Relaxed structures: NaCaYF6

In NaCaYF6, every Y atom was replaced by Sc, In or Lu. Each began in the structure of NaCaYF6, and the atoms and the lattice relaxed within its symmetry.

NaCaYF6 (P3), relaxed in r2SCAN (VASP):
{"group": "P3", "cell": {"a": 5.953, "c": 3.548}, "sites": [["Ca", "1b", "1/3", "2/3", 0.7593], ["F", "3d", 0.0718, 0.3824, 0.2633], ["F", "3d", 0.3988, 0.3055, 0.769], ["Na", "1a", 0, 0, 0.9815], ["Y", "1c", "2/3", "1/3", 0.2716]]}

NaCaInF6 (P3), relaxed in PBEsol (VASP):
{"group": "P3", "cell": {"a": 5.91, "c": 3.452}, "sites": [["Ca", "1b", "1/3", "2/3", 0.7577], ["F", "3d", 0.0644, 0.3868, 0.2619], ["F", "3d", 0.3998, 0.3027, 0.7643], ["In", "1c", "2/3", "1/3", 0.2679], ["Na", "1a", 0, 0, 0.0052]]}

NaCaScF6 (P3), held on the lattice of NaCaYF6, relaxed in HSE06 (VASP):
{"group": "P3", "cell": {"a": 5.993, "c": 3.56}, "sites": [["Ca", "1b", "1/3", "2/3", 0.7512], ["F", "3d", 0.0492, 0.3929, 0.2559], ["F", "3d", 0.4025, 0.3001, 0.7524], ["Na", "1a", 0, 0, 0.0161], ["Sc", "1c", "2/3", "1/3", 0.3169]]}

NaCaScF6 (P3), held on the lattice of NaCaYF6, relaxed in PBEsol (VASP):
{"group": "P3", "cell": {"a": 5.956, "c": 3.527}, "sites": [["Ca", "1b", "1/3", "2/3", 0.753], ["F", "3d", 0.0515, 0.3926, 0.2585], ["F", "3d", 0.4047, 0.3013, 0.7581], ["Na", "1a", 0, 0, 0.0122], ["Sc", "1c", "2/3", "1/3", 0.2942]]}

NaCaScF6 (P3), held on the lattice of NaCaYF6, relaxed in r2SCAN (VASP):
{"group": "P3", "cell": {"a": 5.953, "c": 3.548}, "sites": [["Ca", "1b", "1/3", "2/3", 0.754], ["F", "3d", 0.0519, 0.39, 0.2588], ["F", "3d", 0.4044, 0.3012, 0.7609], ["Na", "1a", 0, 0, 0.0102], ["Sc", "1c", "2/3", "1/3", 0.286]]}
